Relaxed surfaces of GaTaW8S15Se3 (P-3m1)

Miller indices refer to the conventional cell with roughly a = 9.6 Å, c = 14.0 Å. A slab's termination, or an adsorbate's site, needn't be the most stable one. Unless it was free, the lattice is the bulk crystal's, which may come from another functional.

A (0001) slab (4 Ga, 60 S, 12 Se, 4 Ta and 32 W atoms), relaxed in r2SCAN+rVV10:
112
Lattice="9.6276 0 0 0 16.6755 0 0 0 29.0656" pbc="T T F"
Ga 0 16.667 7.557
S 1.665 0.962 9.389
S 7.962 0.962 9.389
S 0 3.733 9.425
S 4.814 6.446 9.414
S 1.6 6.488 9.442
S 8.028 6.488 9.442
S 3.173 9.28 9.416
S 6.455 9.28 9.416
S 4.814 12.036 9.435
S 0 14.744 9.391
S 3.225 14.803 9.418
S 6.403 14.803 9.418
S 4.814 0.926 9.463
S 3.216 3.713 9.471
S 6.412 3.713 9.471
S 0 9.266 9.481
S 1.605 12.028 9.473
S 8.022 12.028 9.473
Ta 0 16.672 10.933
W 1.582 2.797 10.981
W 4.814 2.774 11.016
W 8.045 2.797 10.981
W 0 5.563 10.997
W 3.195 5.569 10.994
W 6.433 5.569 10.994
W 1.605 8.322 11
Ta 4.814 8.337 10.957
W 8.022 8.322 11
W 0 11.118 11.027
W 3.225 11.121 10.994
W 6.403 11.121 10.994
W 1.632 13.901 10.981
W 4.814 13.887 10.985
W 7.995 13.901 10.981
W 3.214 16.642 10.976
W 6.414 16.642 10.976
S 1.619 0.929 12.51
S 8.009 0.929 12.51
S 0 3.708 12.543
S 4.814 6.46 12.543
S 3.191 9.276 12.545
S 6.437 9.276 12.545
S 4.814 12.05 12.548
S 0 14.806 12.513
S 3.216 14.816 12.538
S 6.412 14.816 12.538
S 1.599 6.48 12.552
S 8.029 6.48 12.552
Se 4.814 0.887 12.705
Se 3.183 3.712 12.713
Se 6.445 3.712 12.713
Se 0 9.239 12.727
Se 1.63 12.063 12.719
Se 7.998 12.063 12.719
Ga 4.814 8.339 14.498
Ga 0 -0.001 14.568
Se 3.184 12.951 16.347
Se 6.444 12.951 16.347
Se 4.814 15.774 16.339
Se 1.631 4.625 16.352
Se 7.997 4.625 16.352
Se 0 7.451 16.36
S 0 1.878 16.522
S 3.215 1.857 16.513
S 6.413 1.857 16.513
S 4.814 4.629 16.523
S 1.598 10.197 16.528
S 8.029 10.197 16.528
S 0 12.963 16.518
S 1.623 15.738 16.521
S 8.004 15.738 16.521
S 3.195 7.408 16.555
S 6.432 7.408 16.555
S 4.814 10.208 16.553
W 0 5.564 18.049
W 4.814 13.895 18.038
Ta 0 0.001 18.109
W 3.209 0.016 18.066
W 6.419 0.016 18.066
W 1.619 2.768 18.071
W 4.814 2.774 18.069
W 8.009 2.768 18.071
W 3.231 5.54 18.084
W 6.396 5.54 18.084
Ta 4.814 8.341 18.132
W 1.6 8.372 18.09
W 8.027 8.372 18.09
W 0 11.126 18.081
W 3.181 11.112 18.084
W 6.446 11.112 18.084
W 1.589 13.892 18.071
W 8.039 13.892 18.071
S 3.214 1.85 19.624
S 6.413 1.85 19.624
S 1.598 4.624 19.595
S 4.814 4.605 19.641
S 8.029 4.624 19.595
S 0 7.411 19.603
S 1.589 10.21 19.647
S 8.039 10.21 19.647
S 0 12.977 19.631
S 3.209 12.985 19.593
S 6.419 12.985 19.593
S 4.814 15.747 19.585
S 0 1.892 19.652
S 3.149 7.376 19.677
S 6.479 7.376 19.677
S 4.814 10.27 19.675
S 1.641 15.733 19.65
S 7.987 15.733 19.65
Ga 4.814 8.346 21.509

A (0001) slab (2 Ga, 30 S, 6 Se, 2 Ta and 16 W atoms), relaxed in r2SCAN+rVV10 with the first 19 atoms held:
56
Lattice="9.6276 0 0 -4.8138 8.3378 0 0 0 27.0974" pbc="T T F"
Ga 0 0 12.565
Se -1.629 4.618 14.38
Se 1.629 4.618 14.38
Se 0 7.44 14.38
S 0 1.879 14.562
S 3.218 1.858 14.553
S 6.41 1.858 14.553
S 4.814 4.622 14.553
S -3.187 7.398 14.562
S 3.187 7.398 14.562
Ta 0 0 16.131
W 3.215 0.025 16.106
W 6.413 0.025 16.106
W 1.629 2.772 16.106
W 4.814 2.779 16.112
W 7.999 2.772 16.106
W 3.228 5.541 16.106
W 6.4 5.541 16.106
W 0 5.559 16.078
S 1.641 0.947 7.626
S 7.987 0.947 7.626
S 4.814 6.443 7.626
S 4.814 0.929 7.688
S 0 3.714 7.652
S 3.212 3.704 7.688
S 6.416 3.704 7.688
S -1.597 6.481 7.652
S 1.597 6.481 7.652
Ta 0 0 9.162
W -1.588 2.79 9.207
W 1.588 2.79 9.207
W 4.814 2.779 9.239
W -3.192 5.568 9.207
W 0 5.559 9.214
W 3.192 5.568 9.207
W -1.604 8.318 9.207
W 1.604 8.318 9.207
S 1.63 0.941 10.752
S 7.997 0.941 10.752
S 0 3.712 10.763
S -1.599 6.482 10.763
S 1.599 6.482 10.763
S 4.814 6.455 10.752
Se 4.814 0.898 10.93
Se 3.185 3.72 10.93
Se 6.443 3.72 10.93
S -1.603 4.633 17.624
S 1.603 4.633 17.624
S 0 7.41 17.624
S 0 1.919 17.689
S 3.221 1.859 17.668
S 6.407 1.859 17.668
S 4.814 4.619 17.668
S -3.152 7.378 17.689
S 3.152 7.378 17.689
Ga 0 0 19.508

A (0001) slab (2 Ga, 30 S, 6 Se, 2 Ta and 16 W atoms), relaxed in r2SCAN+rVV10 with the first 19 atoms held:
56
Lattice="9.6276 0 0 -4.8138 8.3378 0 0 0 27.2498" pbc="T T F"
Ta 0 0 11.017
W 3.215 0.025 10.992
W 6.413 0.025 10.992
W 1.629 2.772 10.992
W 4.814 2.779 10.997
W 7.999 2.772 10.992
W 3.228 5.541 10.992
W 6.4 5.541 10.992
W 0 5.559 10.964
S -1.602 4.633 12.515
S 1.602 4.633 12.515
S 0 7.409 12.515
S 0 1.91 12.565
S 3.219 1.858 12.559
S 6.409 1.858 12.559
S 4.814 4.621 12.559
S -3.16 7.383 12.565
S 3.16 7.383 12.565
Ga 0 0 14.533
Ga 0 0 7.604
Se -1.63 4.617 9.271
Se 1.63 4.617 9.271
Se 0 7.441 9.271
S 0 1.888 9.439
S 3.22 1.859 9.443
S 6.408 1.859 9.443
S 4.814 4.62 9.443
S -3.179 7.394 9.439
S 3.179 7.394 9.439
S 4.814 0.928 16.334
S 1.662 0.959 16.282
S 7.966 0.959 16.282
S 0 3.714 16.286
S 3.21 3.705 16.334
S 6.417 3.705 16.334
S 4.814 6.419 16.282
S -1.597 6.481 16.286
S 1.597 6.481 16.286
Ta 0 0 17.848
W 0 5.559 17.839
W -1.587 2.79 17.857
W 1.587 2.79 17.857
W 4.814 2.779 17.879
W -3.191 5.569 17.857
W 3.191 5.569 17.857
W -1.604 8.317 17.857
W 1.604 8.317 17.857
S 1.613 0.931 19.41
S 8.015 0.931 19.41
S 0 3.715 19.399
S -1.597 6.481 19.399
S 1.597 6.481 19.399
S 4.814 6.476 19.41
Se 4.814 0.898 19.576
Se 3.184 3.72 19.576
Se 6.443 3.72 19.576

A (11-22) slab (6 Ga, 90 S, 18 Se, 6 Ta and 48 W atoms), relaxed in r2SCAN+rVV10 with the first 62 atoms held:
168
Lattice="16.6755 0 0 0 17.1277 0 0 0 26.8445" pbc="T T F"
W 11.134 5.189 11.42
W 16.651 5.182 11.431
W 8.363 13.746 11.432
W 13.879 13.754 11.421
W 5.566 5.165 11.456
W 2.772 13.73 11.456
S 0.955 3.004 11.838
Se 12.956 11.427 11.773
S 6.479 2.975 11.89
S 12.042 3.016 11.909
S 1.858 11.551 11.897
S 7.398 11.576 11.877
Ga 0 0.446 12.1
Ga 8.338 9.01 12.1
S 9.277 6.443 12.323
S 14.818 6.469 12.302
S 4.633 15.004 12.291
S 10.196 15.045 12.309
Se 3.72 6.593 12.426
S 15.72 15.016 12.361
W 13.904 4.29 12.743
W 11.109 12.855 12.743
W 2.796 4.266 12.778
W 8.313 4.274 12.767
W 0.025 12.838 12.768
W 5.541 12.831 12.779
Se 15.777 10.512 13.12
S 3.717 2.079 13.209
S 9.267 2.115 13.234
S 14.765 2.074 13.206
S 4.622 10.654 13.217
S 10.216 10.662 13.222
S 0.939 5.567 13.613
S 6.48 5.557 13.644
S 12.971 14.1 13.621
S 7.383 14.17 13.606
Se 12.058 5.718 13.713
S 1.858 14.132 13.652
Ta 0 3.354 14.076
W 5.559 3.37 14.087
W 11.117 3.398 14.106
W 2.779 11.944 14.094
W 13.896 11.916 14.075
Ta 8.338 11.96 14.105
S 6.479 1.182 14.528
Se 12.956 9.596 14.468
S 1.858 9.757 14.537
S 0.955 1.144 14.574
S 12.042 1.214 14.559
S 7.398 9.747 14.568
S 15.747 13.199 14.947
S 3.716 4.66 14.964
S 14.797 4.652 14.958
S 4.621 13.235 14.971
S 10.248 13.24 14.975
Se 9.236 4.802 15.06
W 2.796 2.483 15.402
W 8.313 2.476 15.413
W 13.904 2.459 15.437
W 0.025 11.04 15.413
W 5.541 11.048 15.402
W 11.109 11.024 15.438
Se 11.529 8.27 6.632
S 13.381 0.042 7.131
S 0.762 8.061 7.218
S 6.256 8.57 7.183
S 7.474 16.845 7.445
S 1.923 16.877 7.515
S 9.324 5.527 7.653
W 8.136 7.479 7.738
Se 4.681 14.378 7.709
S 14.72 5.596 7.844
W 13.477 7.556 7.802
S 10.302 14.386 7.832
S 3.869 5.775 7.911
Ga 16.37 12.334 7.947
S 15.622 14.671 7.871
W 11.461 16.385 7.982
Ga 8.274 2.875 8.313
W 5.696 6.887 8.786
W 11.341 6.858 8.814
W 16.455 7.003 8.768
W 8.497 15.644 8.877
W 3.074 15.723 8.87
W 13.617 15.657 9.013
Se 7.48 13.342 9.053
S 12.052 4.674 9.226
S 0.936 4.93 9.177
S 12.966 13.421 9.201
S 1.851 13.564 9.169
S 6.518 4.672 9.258
S 9.362 8.317 9.502
S 14.647 8.344 9.645
Se 3.852 8.441 9.629
S 4.723 16.959 9.783
S 15.643 17.032 9.843
S 10.25 17 9.85
Ta 8.396 6.021 10.111
W 2.837 6.164 10.09
W 5.619 14.672 10.133
Ta 16.588 14.772 10.111
W 13.846 6.011 10.157
W 11.129 14.649 10.196
Se 4.635 12.352 10.45
S 15.751 12.502 10.544
S 9.306 3.812 10.612
S 14.838 3.859 10.569
S 3.688 3.955 10.564
S 10.191 12.461 10.551
S 6.498 7.335 10.967
S 12.03 7.398 10.978
Se 0.892 7.572 10.964
S 1.864 15.985 11.006
S 7.452 15.965 11.005
S 12.916 15.979 11.186
S 14.806 0.221 15.83
S 9.316 0.308 15.779
S 10.155 8.84 15.771
S 3.786 0.284 15.918
Se 4.667 8.664 15.903
S 15.715 8.854 15.919
S 0.931 3.694 16.316
S 6.467 3.748 16.291
S 1.873 12.309 16.301
S 7.366 12.333 16.314
S 12.981 12.295 16.256
Se 12.077 3.908 16.409
Ga 16.633 6.304 16.596
W 16.632 1.514 16.727
W 11.125 1.6 16.72
W 2.758 10.117 16.749
W 8.387 10.172 16.717
W 5.68 1.552 16.754
W 13.816 10.118 16.768
Ga 8.66 14.922 16.979
S 12.011 16.282 16.967
S 12.829 7.867 17.137
S 0.9 16.381 17.099
Se 7.637 7.668 17.22
S 1.785 7.899 17.237
S 6.646 16.386 17.153
S 9.273 2.897 17.602
S 15.681 11.449 17.62
S 10.154 11.552 17.58
S 14.801 2.716 17.683
S 4.669 11.305 17.675
Se 3.733 2.822 17.766
W 10.969 9.379 17.898
W 2.544 0.505 17.989
W 13.731 0.549 17.957
Ta 8.422 0.689 18.019
W 5.838 9.217 18.1
Ta 0.023 9.333 18.099
S 6.533 1.849 18.937
W 10.947 16.983 18.885
S 12.042 1.873 18.998
S 1.83 10.489 18.97
S 12.808 10.698 18.96
Se 0.899 1.9 19.105
W 8.927 8.615 19.074
S 7.605 10.534 19.05
W 13.291 8.498 19.27
S 3.637 16.496 19.404
S 14.842 16.593 19.404
Se 4.706 8.177 19.738
S 15.477 8.111 19.801
S 11.113 7.98 20.02
S 9.152 17.068 20.237

A (11-22) slab (6 Ga, 90 S, 18 Se, 6 Ta and 48 W atoms), relaxed in r2SCAN+rVV10 with the first 62 atoms held:
168
Lattice="16.6755 0 0 0 17.1277 0 0 0 26.8445" pbc="T T F"
W 11.134 5.189 11.42
W 16.651 5.182 11.431
W 8.363 13.746 11.432
W 13.879 13.754 11.421
W 5.566 5.165 11.456
W 2.772 13.73 11.456
S 0.955 3.004 11.838
Se 12.956 11.427 11.773
S 6.479 2.975 11.89
S 12.042 3.016 11.909
S 1.858 11.551 11.897
S 7.398 11.576 11.877
Ga 0 0.446 12.1
Ga 8.338 9.01 12.1
S 9.277 6.443 12.323
S 14.818 6.469 12.302
S 4.633 15.004 12.291
S 10.196 15.045 12.309
Se 3.72 6.593 12.426
S 15.72 15.016 12.361
W 13.904 4.29 12.743
W 11.109 12.855 12.743
W 2.796 4.266 12.778
W 8.313 4.274 12.767
W 0.025 12.838 12.768
W 5.541 12.831 12.779
Se 15.777 10.512 13.12
S 3.717 2.079 13.209
S 9.267 2.115 13.234
S 14.765 2.074 13.206
S 4.622 10.654 13.217
S 10.216 10.662 13.222
S 0.939 5.567 13.613
S 6.48 5.557 13.644
S 12.971 14.1 13.621
S 7.383 14.17 13.606
Se 12.058 5.718 13.713
S 1.858 14.132 13.652
Ta 0 3.354 14.076
W 5.559 3.37 14.087
W 11.117 3.398 14.106
W 2.779 11.944 14.094
W 13.896 11.916 14.075
Ta 8.338 11.96 14.105
S 6.479 1.182 14.528
Se 12.956 9.596 14.468
S 1.858 9.757 14.537
S 0.955 1.144 14.574
S 12.042 1.214 14.559
S 7.398 9.747 14.568
S 15.747 13.199 14.947
S 3.716 4.66 14.964
S 14.797 4.652 14.958
S 4.621 13.235 14.971
S 10.248 13.24 14.975
Se 9.236 4.802 15.06
W 2.796 2.483 15.402
W 8.313 2.476 15.413
W 13.904 2.459 15.437
W 0.025 11.04 15.413
W 5.541 11.048 15.402
W 11.109 11.024 15.438
Se 11.497 8.328 6.654
S 6.096 8.315 6.842
S 13.389 0.053 7.143
S 0.665 8.125 7.207
S 7.474 16.811 7.43
S 1.924 16.878 7.514
S 9.296 5.627 7.712
Se 4.676 14.372 7.709
S 14.675 5.632 7.842
W 7.999 7.572 7.752
W 13.433 7.596 7.807
S 10.309 14.391 7.834
S 3.823 5.808 7.933
Ga 16.375 12.331 7.944
S 15.625 14.671 7.871
W 11.463 16.392 7.984
Ga 8.367 3.094 8.218
W 5.803 6.925 8.814
W 11.314 6.885 8.822
W 16.424 7.016 8.763
W 8.502 15.639 8.875
W 3.076 15.725 8.869
W 13.622 15.658 9.013
Se 7.48 13.341 9.053
S 6.471 4.687 9.233
S 12.033 4.697 9.216
S 0.925 4.962 9.166
S 12.969 13.423 9.2
S 1.85 13.566 9.169
S 9.289 8.348 9.518
Se 3.878 8.447 9.623
S 14.623 8.348 9.656
S 4.723 16.959 9.784
S 15.647 17.034 9.844
S 10.251 17.001 9.85
Ta 8.378 6 10.115
W 2.883 6.154 10.061
W 5.617 14.672 10.13
Ta 16.589 14.773 10.11
W 13.828 6.026 10.159
W 11.133 14.651 10.197
Se 4.634 12.352 10.451
S 15.751 12.502 10.544
S 9.311 3.799 10.615
S 3.691 3.948 10.571
S 14.831 3.871 10.563
S 10.192 12.463 10.551
Se 0.902 7.564 10.937
S 6.518 7.34 11.006
S 12.008 7.41 10.987
S 1.863 15.985 11.005
S 7.452 15.964 10.999
S 12.919 15.98 11.186
S 14.807 0.22 15.825
S 9.314 0.307 15.78
S 10.155 8.838 15.768
S 3.786 0.285 15.917
Se 4.668 8.662 15.891
S 15.718 8.858 15.922
S 0.93 3.689 16.319
S 6.468 3.746 16.292
S 1.874 12.303 16.304
S 7.368 12.331 16.315
S 12.981 12.293 16.256
Se 12.075 3.905 16.409
Ga 0.006 6.307 16.477
W 16.631 1.509 16.727
W 11.125 1.595 16.72
W 2.767 10.112 16.749
W 8.391 10.169 16.72
W 5.68 1.549 16.753
W 13.814 10.116 16.768
Ga 8.654 14.93 16.959
S 12.014 16.273 16.967
S 12.826 7.861 17.132
S 0.904 16.374 17.091
Se 7.63 7.67 17.22
S 1.796 7.904 17.237
S 6.64 16.383 17.156
S 9.274 2.893 17.602
S 15.682 11.445 17.62
S 10.154 11.552 17.582
S 14.801 2.711 17.683
S 4.668 11.309 17.672
Se 3.735 2.819 17.765
W 13.731 0.543 17.95
W 10.96 9.376 17.897
W 2.54 0.503 17.989
Ta 8.416 0.687 18.022
W 5.823 9.218 18.09
Ta 0.039 9.335 18.101
S 6.535 1.848 18.941
W 10.949 16.979 18.882
S 12.044 1.868 18.997
S 1.833 10.497 18.976
S 7.598 10.523 19.049
S 12.803 10.698 18.962
Se 0.902 1.897 19.108
W 8.927 8.609 19.073
W 13.329 8.508 19.247
S 3.644 16.494 19.396
S 14.865 16.593 19.384
Se 4.698 8.174 19.731
S 15.497 8.137 19.829
S 11.121 7.991 19.995
S 9.155 17.057 20.236

A (10-10) slab (8 Ga, 120 S, 24 Se, 8 Ta and 64 W atoms), relaxed in r2SCAN+rVV10 with the first 152 atoms held:
224
Lattice="14.1656 0 0 0 19.2553 0 0 0 34.3548" pbc="T T F"
S 9.101 0 12.08
Se 12.35 0 12.11
S 9.051 3.16 12.053
S 12.168 3.187 12.069
S 12.168 6.441 12.069
S 9.051 6.468 12.053
S 9.101 9.628 12.08
Se 12.35 9.628 12.11
S 9.051 12.787 12.053
S 12.168 12.814 12.069
S 9.051 16.096 12.053
S 12.168 16.068 12.069
W 3.542 1.599 12.984
W 10.624 1.599 13.033
Ga 0 4.814 13.009
Ta 3.567 4.814 13.009
Ga 7.083 4.814 13.009
Ta 10.599 4.814 13.009
W 3.542 8.028 12.984
W 10.624 8.028 13.033
W 3.542 11.227 12.984
W 10.624 11.227 13.033
Ga 0 14.441 13.009
Ta 3.567 14.441 13.009
Ga 7.083 14.441 13.009
Ta 10.599 14.441 13.009
W 3.542 17.656 12.984
W 10.624 17.656 13.033
Se 1.816 0 13.907
S 5.065 0 13.937
S 1.997 3.187 13.948
S 1.997 6.441 13.948
Se 1.816 9.628 13.907
S 5.065 9.628 13.937
S 1.997 12.814 13.948
S 1.997 16.068 13.948
S 5.115 3.16 13.964
S 5.115 6.468 13.964
S 5.115 12.787 13.964
S 5.115 16.096 13.964
S 9.057 1.595 14.867
S 12.178 1.596 14.866
S 9.051 4.814 14.919
S 12.168 4.814 14.887
S 9.057 8.033 14.867
S 12.178 8.032 14.866
S 9.057 11.223 14.867
S 12.178 11.223 14.866
S 9.051 14.441 14.919
S 12.168 14.441 14.887
S 9.057 17.66 14.867
S 12.178 17.66 14.866
W 3.514 0 15.788
W 10.618 0 15.788
W 3.542 3.228 15.805
W 10.624 3.185 15.78
W 3.542 6.4 15.805
W 10.624 6.443 15.78
W 3.514 9.628 15.788
W 10.618 9.628 15.788
W 10.624 12.813 15.78
W 3.542 12.856 15.805
W 3.542 16.027 15.805
W 10.624 16.07 15.78
Se 1.816 1.629 16.728
S 5.065 1.602 16.713
S 1.988 4.814 16.724
S 5.109 4.814 16.725
Se 1.816 7.999 16.728
S 5.065 8.025 16.713
S 5.065 11.23 16.713
Se 1.816 11.257 16.728
S 1.988 14.441 16.724
S 5.109 14.441 16.725
Se 1.816 17.626 16.728
S 5.065 17.653 16.713
S 9.057 0 17.629
S 12.178 0 17.63
S 9.101 3.211 17.642
Se 12.35 3.185 17.627
S 9.101 6.416 17.642
Se 12.35 6.443 17.627
S 9.057 9.628 17.629
S 12.178 9.628 17.63
S 9.101 12.839 17.642
Se 12.35 12.812 17.627
S 9.101 16.044 17.642
Se 12.35 16.07 17.627
W 10.624 1.586 18.55
W 10.624 8.042 18.55
W 10.624 11.213 18.55
W 10.624 17.669 18.55
W 3.542 1.629 18.575
W 3.547 4.814 18.567
W 10.652 4.814 18.567
W 3.542 7.999 18.575
W 3.542 11.256 18.575
W 3.547 14.441 18.567
W 10.652 14.441 18.567
W 3.542 17.626 18.575
S 5.115 0 19.436
S 5.115 9.628 19.436
S 1.997 0 19.468
S 1.988 3.218 19.488
S 5.109 3.219 19.488
S 1.988 6.41 19.488
S 5.109 6.409 19.488
S 1.997 9.628 19.468
S 1.988 12.846 19.488
S 5.109 12.846 19.488
S 1.988 16.037 19.488
S 5.109 16.036 19.488
S 12.168 1.627 20.407
S 9.051 1.654 20.391
S 9.101 4.814 20.417
Se 12.35 4.814 20.448
S 9.051 7.973 20.391
S 12.168 8.001 20.407
S 9.051 11.282 20.391
S 12.168 11.255 20.407
S 9.101 14.441 20.417
Se 12.35 14.441 20.448
S 9.051 17.601 20.391
S 12.168 17.628 20.407
Ga 0 0 21.346
Ta 3.567 0 21.346
Ga 7.083 0 21.346
Ta 10.599 0 21.346
W 3.542 3.215 21.321
W 3.542 6.413 21.321
Ga 0 9.628 21.346
Ta 3.567 9.628 21.346
Ga 7.083 9.628 21.346
Ta 10.599 9.628 21.346
W 3.542 12.842 21.321
W 3.542 16.041 21.321
W 10.624 3.215 21.371
W 10.624 6.413 21.371
W 10.624 12.842 21.371
W 10.624 16.041 21.371
Se 1.816 4.814 22.245
Se 1.816 14.441 22.245
S 1.997 1.627 22.286
S 5.115 1.654 22.301
S 5.065 4.814 22.275
S 1.997 8.001 22.286
S 5.115 7.973 22.301
S 1.997 11.255 22.286
S 5.115 11.282 22.301
S 5.065 14.441 22.275
S 1.997 17.628 22.286
S 5.115 17.601 22.301
S 2.471 0 6.135
Se 1.328 6.242 7.175
Se 1.336 13.016 7.162
W 3.386 1.296 7.828
W 3.387 17.959 7.828
S 4.582 9.628 8.043
S 4.745 3.246 8.133
W 3.005 7.757 8.129
W 3.007 11.5 8.126
S 4.746 16.009 8.133
S 4.899 6.411 8.264
S 4.901 12.845 8.266
Se 1.541 2.757 8.391
W 3.026 14.286 8.449
Se 1.541 16.498 8.391
S 5.273 0 8.47
W 3.025 4.969 8.451
S 1.571 9.63 8.623
W 3.6 0 10.289
W 3.531 2.969 10.267
W 3.528 9.628 10.32
W 3.532 16.287 10.267
W 3.664 6.669 10.36
W 3.663 12.586 10.36
S 2.039 4.868 10.734
S 2.038 14.387 10.733
S 5.14 4.766 11.119
S 5.139 14.489 11.119
S 1.945 1.528 11.194
S 5.185 1.565 11.201
S 1.955 8.045 11.206
S 5.256 8.134 11.23
S 5.256 11.122 11.23
S 1.955 11.211 11.207
S 1.945 17.727 11.194
S 5.185 17.69 11.201
S 12.211 3.231 23.148
S 8.91 3.32 23.125
S 8.91 6.307 23.124
S 12.211 6.397 23.148
S 9.026 9.675 23.235
S 8.981 12.876 23.154
S 12.221 12.913 23.161
S 8.981 16.006 23.154
S 12.221 15.97 23.161
S 9.026 19.208 23.236
S 12.127 0.054 23.621
S 12.127 9.573 23.62
W 10.503 1.855 23.995
W 10.637 4.813 24.034
W 10.502 7.772 23.994
W 10.634 11.473 24.088
W 10.565 14.441 24.066
W 10.634 17.41 24.088
S 12.595 4.811 25.731
W 11.14 0.155 25.905
W 11.141 9.472 25.904
S 8.892 14.441 25.884
Se 12.625 11.684 25.964
Se 12.624 17.199 25.964
S 9.265 1.597 26.089
S 9.267 8.031 26.09
W 11.159 2.942 26.229
W 11.161 6.685 26.226
S 9.421 11.195 26.222
S 9.42 17.688 26.222
S 9.584 4.814 26.311
W 10.779 13.145 26.527
W 10.778 15.738 26.527
Se 12.83 1.426 27.193
Se 12.838 8.2 27.18
S 11.695 14.442 28.22
